Relaxed point defects in MgF2 (Pa-3)

Each is one defect in a periodic cell, named by the atoms that it adds and removes. Nearby atoms may have rearranged, and its site needn't be the most stable one. Unless it was free, the lattice is the bulk crystal's, which may come from another functional.

N in place of one F atom (F63Mg32N, charge -2), loosely relaxed in r2SCAN:
96
Lattice="9.8715 0 0 0 9.8715 0 0 0 9.8715" pbc="T T T"
Mg 0.036 0.041 0.036
Mg 7.371 2.471 0.016
Mg 2.457 7.432 0.045
Mg 7.382 7.437 0.014
Mg 2.471 2.473 0.186
F 4.361 1.725 0.542
F 8.066 4.189 0.742
F 3.256 4.329 0.718
F 4.202 6.728 0.702
F 9.099 1.708 0.801
F 9.063 6.652 0.787
F 3.281 9.136 0.775
F 8.213 9.118 0.778
F 5.779 9.071 1.604
F 6.623 1.701 1.703
F 5.641 4.134 1.658
F 0.54 4.366 1.722
F 1.702 6.628 1.695
F 6.604 6.595 1.688
F 0.8 9.101 1.704
N 2.141 2.147 2.142
Mg 4.651 2.452 2.366
Mg 2.366 4.648 2.447
Mg 4.892 7.472 2.427
Mg 7.428 0.05 2.456
Mg 2.468 0.192 2.47
Mg 0.185 2.474 2.47
Mg 7.339 4.855 2.505
Mg 0.016 7.373 2.467
F 8.287 3.244 3.224
F 4.077 5.894 3.188
F 8.188 8.217 3.235
F 3.223 8.293 3.238
F 4.324 0.724 3.256
F 9.131 0.78 3.281
F 8.976 5.782 3.343
F 3.634 3.636 3.632
F 5.891 3.192 4.077
F 1.658 5.645 4.127
F 6.535 5.683 4.15
F 5.723 8.173 4.124
F 6.724 0.706 4.202
F 0.742 8.07 4.184
F 0.72 3.262 4.324
F 1.721 0.545 4.361
Mg 2.448 2.371 4.648
Mg 4.804 4.808 4.804
Mg 2.507 7.343 4.849
Mg 7.468 2.431 4.893
Mg 7.396 7.344 4.896
Mg 9.855 9.795 4.942
Mg 4.984 9.862 4.941
Mg 9.857 4.946 4.984
F 4.13 1.665 5.641
F 8.168 4.129 5.723
F 4.151 6.54 5.678
F 8.207 9.015 5.733
F 9.068 1.608 5.779
F 9.065 6.595 5.776
F 3.342 8.982 5.776
F 3.187 4.084 5.888
F 5.677 4.155 6.536
F 1.696 1.707 6.623
F 6.59 1.693 6.605
F 1.688 6.609 6.59
F 6.608 6.613 6.608
F 0.786 9.068 6.648
F 5.776 9.069 6.59
F 0.7 4.207 6.724
Mg 4.851 2.51 7.34
Mg 4.897 7.401 7.34
Mg 2.468 0.021 7.37
Mg 7.433 0.018 7.382
Mg 0.046 2.461 7.429
Mg 7.34 4.902 7.396
Mg 0.014 7.386 7.433
Mg 2.427 4.897 7.467
F 4.185 0.746 8.066
F 9.113 0.782 8.213
F 8.212 3.24 8.187
F 4.125 5.727 8.167
F 9.011 5.738 8.208
F 3.235 8.192 8.211
F 8.201 8.205 8.201
F 3.239 3.228 8.286
F 5.778 3.347 8.978
F 5.733 8.212 9.012
F 1.704 0.805 9.098
F 6.648 0.791 9.063
F 0.776 3.285 9.133
F 1.603 5.784 9.066
F 6.59 5.781 9.065
F 0.778 8.218 9.113
Mg 4.942 9.86 9.791
Mg 9.79 4.946 9.855
Mg 4.941 4.989 9.856

N in place of one F atom (F63Mg32N), relaxed in r2SCAN:
96
Lattice="9.8715 0 0 0 9.8715 0 0 0 9.8715" pbc="T T T"
Mg 0.007 0.012 0.008
Mg 2.535 2.504 0.007
Mg 2.486 7.434 0.005
Mg 7.403 7.428 0.004
F 4.317 1.718 0.697
F 3.269 4.225 0.748
F 9.153 1.704 0.805
F 8.177 4.156 0.773
F 4.165 6.634 0.79
F 9.075 6.639 0.791
F 3.296 9.084 0.82
F 8.21 9.103 0.798
F 6.694 1.675 1.689
F 5.729 4.122 1.662
F 0.693 4.324 1.717
F 6.61 6.613 1.679
F 1.69 6.7 1.674
F 5.761 9.076 1.682
F 0.801 9.16 1.702
N 1.893 1.894 1.89
Mg 4.983 2.399 2.409
Mg 2.408 4.985 2.395
Mg 2.5 0.009 2.534
Mg 7.431 0.008 2.487
Mg 0.006 2.543 2.499
Mg 7.402 4.946 2.452
Mg 4.938 7.396 2.474
Mg 9.866 7.435 2.463
F 2.952 2.953 2.948
F 4.108 5.616 3.221
F 4.223 0.751 3.265
F 9.081 0.822 3.292
F 8.155 3.286 3.27
F 9.037 5.773 3.289
F 3.274 8.163 3.283
F 8.187 8.208 3.258
F 5.611 3.226 4.107
F 1.663 5.734 4.118
F 6.578 5.712 4.128
F 6.63 0.795 4.163
F 0.749 3.273 4.219
F 0.774 8.185 4.152
F 5.728 8.177 4.157
F 1.717 0.699 4.312
Mg 7.39 2.481 4.939
Mg 4.927 4.931 4.927
Mg 9.86 4.964 4.949
Mg 2.453 7.406 4.941
Mg 7.409 7.388 4.931
Mg 2.395 2.412 4.983
Mg 4.952 9.865 4.957
Mg 9.855 9.87 4.951
F 3.223 4.111 5.612
F 4.12 1.665 5.727
F 8.17 4.165 5.725
F 4.132 6.586 5.703
F 9.082 6.63 5.746
F 8.19 9.079 5.725
F 9.07 1.686 5.759
F 3.292 9.043 5.766
F 6.608 1.683 6.611
F 5.706 4.135 6.579
F 0.788 4.171 6.63
F 1.681 6.618 6.609
F 6.603 6.611 6.604
F 0.789 9.083 6.633
F 5.748 9.088 6.622
F 1.673 1.693 6.695
Mg 7.425 0.01 7.402
Mg 0.003 2.491 7.43
Mg 4.942 2.456 7.4
Mg 2.476 4.943 7.391
Mg 7.382 4.936 7.409
Mg 0.005 7.409 7.424
Mg 4.931 7.415 7.382
Mg 2.463 9.87 7.431
F 4.154 0.776 8.181
F 9.098 0.802 8.212
F 3.285 3.276 8.161
F 8.203 3.263 8.189
F 4.16 5.733 8.172
F 9.07 5.735 8.194
F 3.26 8.193 8.207
F 8.197 8.203 8.198
F 5.767 3.293 9.039
F 6.635 0.793 9.078
F 0.817 3.298 9.083
F 1.682 5.764 9.073
F 6.622 5.752 9.083
F 0.797 8.216 9.1
F 5.727 8.196 9.073
F 1.703 0.804 9.161
Mg 7.431 2.467 9.866
Mg 4.958 4.955 9.86
Mg 9.864 4.957 9.856
Mg 4.953 9.858 9.865

N in place of one F atom (F63Mg32N, charge +2), relaxed in r2SCAN:
96
Lattice="9.8715 0 0 0 9.8715 0 0 0 9.8715" pbc="T T T"
Mg 7.396 7.403 0.003
F 9.086 6.61 0.729
F 4.02 1.646 0.84
F 8.233 4.101 0.782
F 3.21 4.162 0.754
F 4.149 6.589 0.81
F 3.23 9.027 0.806
F 8.208 9.153 0.793
F 9.623 1.835 0.888
N 0.986 2.336 1.56
F 0.756 3.816 1.623
F 5.764 4.068 1.622
F 1.639 6.496 1.632
F 0.823 9.134 1.642
F 6.674 1.643 1.655
F 6.643 6.566 1.67
F 5.687 9.051 1.666
Mg 0.002 7.36 2.432
Mg 4.937 2.409 2.468
Mg 7.443 4.885 2.471
Mg 2.605 4.978 2.499
Mg 5 7.347 2.465
Mg 7.309 9.77 2.501
Mg 2.496 9.631 2.564
F 3.194 3.177 3.158
F 9.185 5.615 3.189
F 4.267 5.654 3.242
F 8.188 8.059 3.247
F 8.983 0.507 3.266
F 4.068 0.721 3.281
F 8.167 3.177 3.342
F 3.313 8.036 3.256
Mg 9.798 2.172 3.407
F 1.509 0.938 3.975
F 6.543 0.835 4.136
F 5.649 3.279 4.122
F 1.75 5.787 4.117
F 0.879 8.236 4.069
F 5.759 8.211 4.126
F 6.687 5.697 4.16
F 0.934 3.447 4.293
Mg 7.383 7.396 4.945
Mg 4.933 9.852 4.95
Mg 2.565 2.506 4.96
Mg 7.256 2.533 5.002
Mg 4.985 4.977 4.954
Mg 0.054 5.06 4.986
Mg 2.514 7.393 4.957
Mg 9.797 9.695 4.974
F 9.141 1.72 5.474
F 3.177 9.147 5.646
F 4.184 1.681 5.718
F 3.296 4.196 5.675
F 4.192 6.656 5.72
F 9.119 6.719 5.66
F 8.239 4.157 5.75
F 8.11 9.102 5.751
F 1.661 1.676 6.564
F 5.766 4.113 6.577
F 0.791 4.211 6.643
F 1.685 6.639 6.588
F 6.631 6.63 6.626
F 0.75 9.091 6.635
F 5.667 9.1 6.637
F 6.652 1.676 6.654
Mg 9.84 2.516 7.324
Mg 2.462 0.008 7.392
Mg 4.931 2.457 7.386
Mg 7.378 4.947 7.39
Mg 2.485 4.962 7.365
Mg 0.008 7.399 7.392
Mg 4.949 7.405 7.42
Mg 7.346 9.859 7.462
F 3.244 3.271 8.083
F 9.041 5.758 8.098
F 4.106 0.823 8.214
F 9.061 0.855 8.205
F 8.155 3.284 8.218
F 4.148 5.739 8.19
F 3.273 8.21 8.166
F 8.242 8.245 8.24
F 0.778 3.288 8.986
F 1.656 5.701 9.037
F 1.671 0.774 9.116
F 6.566 0.825 9.108
F 5.612 3.27 9.056
F 6.622 5.702 9.089
F 0.831 8.128 9.055
F 5.744 8.199 9.082
Mg 2.498 2.502 9.706
Mg 9.796 4.948 9.696
Mg 2.498 7.343 9.83
Mg 0.012 9.733 9.758
Mg 7.227 2.571 9.857
Mg 4.925 4.951 9.87
Mg 4.879 9.849 9.868

N in place of one F atom (F63Mg32N, charge +4), loosely relaxed in r2SCAN:
96
Lattice="9.8715 0 0 0 9.8715 0 0 0 9.8715" pbc="T T T"
Mg 4.93 4.966 0.006
Mg 9.855 5.438 0.034
Mg 4.969 9.801 0.028
Mg 7.142 2.711 0.076
Mg 7.301 7.473 0.066
F 3.22 3.985 0.673
F 3.274 8.989 0.727
F 8.969 6.893 0.846
F 8.168 9.287 0.805
F 9.651 1.778 0.942
N 0.953 2.523 0.86
F 8.427 4.232 0.86
F 3.994 6.456 0.933
F 4.181 1.513 0.963
F 5.869 4.011 1.549
F 1.396 6.183 1.469
F 0.858 9.04 1.569
F 6.743 1.665 1.698
F 6.59 6.556 1.715
F 5.726 9.017 1.69
F 0.749 3.445 1.892
Mg 2.772 5.043 2.416
Mg 5 2.377 2.547
Mg 7.472 4.93 2.523
Mg 0.018 7.381 2.517
Mg 4.997 7.363 2.509
Mg 2.526 9.642 2.491
Mg 7.327 9.802 2.52
F 3.238 3.225 3.115
F 9.029 0.536 3.204
F 9.217 5.633 3.239
F 3.263 7.998 3.167
F 4.085 0.696 3.319
F 4.374 5.659 3.275
F 8.208 8.118 3.347
F 8.148 3.216 3.384
Mg 9.737 2.211 3.595
F 1.541 1.131 3.652
F 1.805 5.816 4.001
F 0.901 8.273 4.07
F 6.552 0.85 4.153
F 5.633 3.299 4.152
F 6.744 5.664 4.242
F 5.715 8.192 4.181
F 0.924 3.484 4.434
Mg 2.606 2.511 4.889
Mg 2.532 7.407 4.916
Mg 9.648 9.582 4.933
Mg 7.21 2.571 5.007
Mg 5.007 5.001 4.986
Mg 7.336 7.384 4.985
Mg 4.939 9.853 4.968
Mg 0.163 5.139 5.07
F 9.075 1.628 5.406
F 3.306 4.215 5.63
F 3.153 9.167 5.583
F 4.186 1.677 5.733
F 9.057 6.705 5.687
F 4.161 6.654 5.752
F 8.031 9.07 5.823
F 8.361 4.043 5.877
F 1.594 1.654 6.445
F 1.587 6.554 6.458
F 5.825 4.145 6.589
F 0.701 9.08 6.599
F 6.692 1.718 6.669
F 6.626 6.658 6.696
F 5.614 9.173 6.707
F 0.796 4.148 6.879
Mg 9.652 2.505 7.101
Mg 2.411 0.033 7.299
Mg 4.978 2.498 7.304
Mg 2.53 4.993 7.305
Mg 9.834 7.419 7.349
Mg 4.937 7.438 7.398
Mg 7.333 0.029 7.503
Mg 7.432 4.978 7.452
F 3.211 3.281 7.945
F 3.24 8.248 8.065
F 9.09 0.891 8.163
F 4.138 5.798 8.241
F 9.051 5.837 8.2
F 4.044 0.929 8.312
F 8.181 3.297 8.337
F 8.268 8.325 8.342
F 1.7 5.648 8.971
F 0.862 8.028 9.003
F 1.645 0.844 9.102
F 6.543 0.872 9.123
F 5.482 3.243 9.054
F 5.674 8.153 9.108
F 6.637 5.674 9.157
Mg 3.08 2.252 9.501
F 0.751 3.307 9.587
Mg 2.567 7.33 9.715
Mg 9.816 9.575 9.664

N in place of one F atom (F63Mg32N, charge +1, atomic moments summing to 0.7 μB), loosely relaxed in r2SCAN:
96
Lattice="9.8715 0 0 0 9.8715 0 0 0 9.8715" pbc="T T T"
Mg 0.007 0.014 0.004
Mg 4.987 4.963 -0.001
Mg 4.947 9.849 0.001
F 3.282 4.235 0.728
F 4.293 1.705 0.756
F 9.233 1.721 0.818
F 8.22 4.129 0.798
F 4.14 6.633 0.822
F 9.078 6.627 0.778
F 3.261 9.108 0.846
F 8.219 9.093 0.807
F 1.646 6.743 1.647
F 6.773 1.649 1.658
F 5.753 4.103 1.671
F 0.77 4.216 1.709
F 6.614 6.615 1.671
F 5.741 9.09 1.701
F 0.791 9.21 1.719
N 2.001 2.086 1.901
Mg 2.434 5.112 2.337
Mg 5.128 2.343 2.422
Mg 7.409 4.962 2.448
Mg 9.757 2.536 2.548
Mg 4.967 7.387 2.49
Mg 9.839 7.448 2.456
Mg 7.425 9.844 2.497
Mg 2.469 9.752 2.604
F 2.859 2.891 2.817
F 4.129 5.596 3.217
F 4.149 0.769 3.255
F 9.073 0.811 3.298
F 8.106 3.288 3.299
F 9.073 5.744 3.254
F 3.288 8.107 3.298
F 8.184 8.189 3.27
F 6.58 0.832 4.127
F 5.581 3.225 4.122
F 1.675 5.745 4.096
F 6.593 5.722 4.132
F 0.8 8.22 4.126
F 0.756 3.257 4.195
F 5.728 8.196 4.17
F 1.691 0.76 4.263
Mg 4.937 4.941 4.933
Mg 0.003 4.974 4.941
Mg 7.401 7.397 4.948
Mg 4.929 0.003 4.968
Mg 7.372 2.494 4.974
Mg 2.448 7.401 4.963
Mg 9.842 9.868 4.971
Mg 2.347 2.428 5.112
F 3.223 4.127 5.577
F 4.101 1.674 5.743
F 8.193 4.173 5.733
F 4.133 6.592 5.719
F 9.094 6.648 5.721
F 8.163 9.099 5.721
F 9.078 1.699 5.751
F 3.253 9.067 5.754
F 6.612 1.674 6.616
F 0.829 4.142 6.597
F 5.725 4.134 6.582
F 1.674 6.619 6.612
F 6.611 6.618 6.615
F 0.774 9.08 6.636
F 5.718 9.098 6.641
F 1.645 1.656 6.748
Mg 7.412 0 7.413
Mg 4.966 2.454 7.405
Mg 9.856 2.501 7.43
Mg 7.397 4.947 7.406
Mg 2.492 4.974 7.381
Mg 0 7.406 7.423
Mg 4.941 7.414 7.396
Mg 2.452 9.852 7.457
F 3.299 3.298 8.092
F 4.128 0.805 8.215
F 9.085 0.815 8.226
F 8.203 3.273 8.192
F 4.175 5.741 8.188
F 9.098 5.72 8.171
F 3.27 8.202 8.21
F 8.198 8.199 8.195
F 6.627 0.783 9.081
F 0.837 3.294 9.071
F 5.759 3.274 9.061
F 6.651 5.734 9.091
F 1.692 5.761 9.079
F 0.804 8.228 9.094
F 5.724 8.179 9.095
F 1.717 0.814 9.209
Mg 2.596 2.534 9.76
Mg 7.456 2.457 9.844
Mg 0.003 4.949 9.849
Mg 2.49 7.442 9.859
Mg 7.412 7.423 9.869

N in place of one F atom (F63Mg32N, charge +3, atomic moments summing to 0.8 μB), relaxed in r2SCAN:
96
Lattice="9.8715 0 0 0 9.8715 0 0 0 9.8715" pbc="T T T"
Mg 7.168 2.611 0.001
Mg 7.385 7.402 0.018
Mg 4.873 9.824 -0.001
F 3.199 4.102 0.7
F 9.078 6.61 0.706
F 8.344 4.044 0.827
F 4.128 6.55 0.831
F 3.223 9.009 0.789
F 8.181 9.158 0.821
F 4.055 1.621 0.851
F 9.764 1.751 1.18
N 1.127 2.329 1.354
F 5.807 4.043 1.562
F 1.623 6.429 1.582
F 0.807 9.072 1.595
F 6.699 1.643 1.666
F 6.655 6.571 1.688
F 5.675 9.054 1.668
F 0.792 3.569 1.859
Mg 0.013 7.327 2.42
Mg 4.941 2.392 2.472
Mg 7.456 4.885 2.474
Mg 2.704 5.024 2.461
Mg 5.015 7.361 2.455
Mg 2.471 9.604 2.548
Mg 7.285 9.769 2.524
F 3.191 3.204 3.125
F 9.213 5.584 3.181
F 4.332 5.67 3.232
F 3.322 8.02 3.226
F 8.956 0.515 3.291
F 4.037 0.718 3.286
F 8.225 8.065 3.286
F 8.106 3.186 3.397
Mg 9.664 2.181 3.698
F 1.469 1.044 3.83
F 0.919 8.27 4.033
F 5.602 3.304 4.098
F 1.774 5.8 4.07
F 5.767 8.227 4.122
F 6.519 0.867 4.156
F 6.714 5.686 4.179
F 0.924 3.464 4.372
Mg 2.587 2.522 4.932
Mg 4.988 5.001 4.943
Mg 2.532 7.401 4.924
Mg 7.365 7.384 4.947
Mg 4.916 9.856 4.943
Mg 0.09 5.1 5.02
Mg 9.706 9.599 4.956
Mg 7.155 2.599 5.054
F 9.104 1.684 5.536
F 3.296 4.235 5.623
F 9.128 6.761 5.627
F 3.144 9.165 5.618
F 4.19 1.69 5.71
F 4.199 6.678 5.713
F 8.275 4.157 5.773
F 8.042 9.085 5.786
F 5.8 4.102 6.528
F 1.67 6.653 6.534
F 1.658 1.681 6.553
F 6.633 6.654 6.646
F 0.702 9.112 6.622
F 6.654 1.693 6.689
F 0.792 4.221 6.72
F 5.613 9.15 6.666
Mg 4.942 2.466 7.347
Mg 2.509 5.015 7.314
Mg 9.844 2.517 7.368
Mg 7.378 4.961 7.386
Mg 0.001 7.409 7.361
Mg 4.95 7.432 7.41
Mg 2.423 9.865 7.366
Mg 7.319 0.002 7.492
F 3.266 3.332 7.961
F 9.024 5.801 8.058
F 3.286 8.24 8.148
F 4.163 5.772 8.182
F 3.997 0.922 8.272
F 9.028 0.896 8.273
F 8.169 3.329 8.26
F 8.287 8.3 8.296
F 5.571 3.28 9.017
F 1.665 5.681 8.993
F 0.868 8.076 8.999
F 1.614 0.757 9.125
F 6.507 0.843 9.113
F 0.807 3.242 9.113
F 6.646 5.678 9.113
F 5.747 8.185 9.084
Mg 2.706 2.408 9.506
Mg 9.782 4.985 9.624
Mg 9.827 9.597 9.693
Mg 4.923 4.956 9.848
Mg 2.509 7.321 9.804

N in place of one F atom (F127Mg64N, charge -1, atomic moments summing to 0.6 μB), relaxed in r2SCAN:
192
Lattice="9.8715 9.8715 0 9.8715 0 -9.8715 0 9.8715 -9.8715" pbc="T T T"
Mg 9.936 9.935 -19.679
F 10.654 8.999 -18.063
F 15.602 14.021 -18.065
F 16.494 16.489 -18.058
N 11.58 11.58 -18.034
Mg 12.32 9.905 -17.26
F 9.054 10.653 -16.45
F 13.159 13.159 -16.455
F 14.012 15.607 -16.499
F 18.053 18.049 -16.491
F 10.64 8.156 -15.574
F 6.607 10.657 -15.596
F 15.607 13.115 -15.601
F 11.548 15.602 -15.593
F 16.478 15.588 -15.595
F 15.59 18.057 -15.59
F 10.652 13.141 -15.543
F 11.603 10.57 -15.426
Mg 12.34 7.408 -14.803
Mg 9.874 9.866 -14.809
Mg 7.421 12.332 -14.82
Mg 12.325 12.315 -14.828
Mg 9.872 14.814 -14.798
Mg 14.783 14.783 -14.831
Mg 17.272 17.271 -14.81
F 9.081 6.611 -14.014
F 8.19 9.08 -14.02
F 13.165 9.053 -13.981
F 9.085 11.549 -13.998
F 14.022 11.549 -14.013
F 13.115 14.013 -14.007
F 18.057 14.025 -14.026
F 14.02 16.478 -14.026
F 10.656 4.148 -13.136
F 6.619 6.618 -13.126
F 11.554 6.613 -13.123
F 5.73 9.08 -13.134
F 10.66 9.083 -13.114
F 15.611 9.087 -13.119
F 6.621 11.554 -13.13
F 11.564 11.583 -13.076
F 16.489 11.557 -13.121
F 10.643 14.045 -13.094
F 15.588 14.02 -13.136
F 11.557 16.494 -13.125
Mg 12.332 4.923 -12.322
Mg 9.877 7.402 -12.333
Mg 14.805 7.41 -12.341
Mg 7.411 9.877 -12.342
Mg 12.341 9.879 -12.342
Mg 4.941 12.34 -12.335
Mg 9.877 12.347 -12.332
Mg 14.801 12.342 -12.344
Mg 7.401 14.805 -12.332
Mg 12.337 14.81 -12.337
Mg 17.271 14.805 -12.343
Mg 9.876 17.286 -12.326
Mg 14.806 17.272 -12.344
F 9.079 5.724 -11.554
F 8.193 8.193 -11.55
F 4.171 10.638 -11.589
F 18.048 13.124 -11.563
F 14.025 15.589 -11.558
F 13.124 18.051 -11.567
F 13.128 8.196 -11.54
F 9.094 10.657 -11.549
F 14.019 10.663 -11.549
F 8.203 13.128 -11.547
F 13.129 13.134 -11.54
F 9.085 15.597 -11.544
F 10.652 3.292 -10.689
F 6.609 5.73 -10.663
F 11.547 5.746 -10.658
F 5.724 8.189 -10.664
F 15.598 8.2 -10.658
F 1.682 10.651 -10.743
F 6.631 10.659 -10.661
F 16.478 10.663 -10.66
F 15.583 13.134 -10.662
F 5.762 13.163 -10.689
F 6.624 15.61 -10.655
F 11.554 15.598 -10.655
F 10.656 18.069 -10.656
F 10.657 8.194 -10.649
F 11.558 10.655 -10.645
F 10.664 13.128 -10.646
Mg 4.932 4.939 -9.87
Mg 9.865 4.934 -9.87
Mg 14.813 4.945 -9.87
Mg 2.46 7.42 -9.862
Mg 7.402 7.41 -9.867
Mg 12.346 7.411 -9.866
Mg 17.287 7.417 -9.868
Mg 4.935 9.873 -9.878
Mg 9.873 9.873 -9.87
Mg 14.809 9.876 -9.869
Mg 7.401 12.34 -9.863
Mg 12.341 12.339 -9.87
Mg 17.257 12.348 -9.873
Mg 9.875 14.809 -9.867
Mg 2.484 12.319 -9.837
F 4.318 11.6 -9.173
F 9 1.682 -9.091
F 8.153 4.171 -9.105
F 13.14 4.2 -9.091
F 4.148 6.607 -9.087
F 9.082 6.629 -9.083
F 14.043 6.648 -9.098
F 3.295 9.053 -9.091
F 8.195 9.093 -9.085
F 13.128 9.097 -9.079
F 18.069 9.088 -9.088
F 9.098 11.557 -9.087
F 14.018 11.558 -9.084
F 8.195 14.019 -9.08
F 13.124 14.018 -9.082
F 9.084 16.478 -9.08
F 6.59 1.684 -8.187
F 5.713 4.154 -8.186
F 1.686 6.59 -8.189
F 6.613 6.621 -8.189
F 11.583 6.666 -8.178
F 5.747 9.085 -8.195
F 10.656 9.098 -8.186
F 15.599 9.088 -8.19
F 6.667 11.564 -8.159
F 11.558 11.558 -8.185
F 10.659 14.018 -8.185
F 10.57 4.317 -8.141
Mg 7.42 0.011 -7.413
Mg 4.934 2.471 -7.4
Mg 9.905 2.484 -7.424
Mg 2.472 4.934 -7.402
Mg 7.407 4.942 -7.403
Mg 12.314 4.914 -7.417
Mg 4.924 7.421 -7.411
Mg 9.879 7.402 -7.403
Mg 14.809 7.406 -7.406
Mg 7.412 9.877 -7.396
Mg 12.339 9.874 -7.402
Mg 4.915 12.325 -7.428
Mg 9.874 12.341 -7.404
Mg 7.399 14.8 -7.401
Mg 9.871 17.257 -7.396
F 8.19 3.27 -6.62
F 4.149 5.725 -6.619
F 9.052 5.764 -6.578
F 3.252 8.19 -6.603
F 8.197 8.203 -6.615
F 13.134 8.203 -6.614
F 4.202 10.651 -6.602
F 9.098 10.663 -6.615
F 14.018 10.662 -6.619
F 8.203 13.129 -6.609
F 13.13 13.13 -6.613
F 9.082 15.583 -6.61
F 5.725 3.254 -5.722
F 1.685 5.714 -5.719
F 6.611 5.721 -5.718
F 5.727 8.19 -5.724
F 10.663 8.195 -5.724
F 6.65 10.644 -5.699
F 11.558 10.659 -5.725
F 10.662 13.124 -5.725
Mg 4.939 0.002 -4.94
Mg 2.47 2.471 -4.937
Mg 0.002 4.932 -4.932
Mg 4.936 4.936 -4.935
Mg 7.41 7.402 -4.938
Mg 12.342 7.399 -4.943
Mg 4.946 9.873 -4.929
Mg 9.876 9.874 -4.934
Mg 7.406 12.337 -4.933
F 4.153 1.685 -4.158
F 4.154 6.612 -4.152
F 13.134 9.081 -4.16
F 3.253 4.15 -4.147
F 8.188 4.149 -4.145
F 9.087 6.625 -4.132
F 8.2 9.085 -4.145
F 9.088 11.553 -4.144
F 1.683 1.685 -3.282
F 5.719 4.154 -3.259
F 6.615 6.615 -3.257
F 10.663 9.083 -3.265
Mg 0.01 2.459 -2.451
Mg 7.417 9.876 -2.457
Mg 12.348 9.87 -2.487
F 3.268 3.251 -1.681
F 4.148 5.726 -1.682
F 8.18 8.18 -1.692
F 9.088 10.655 -1.674
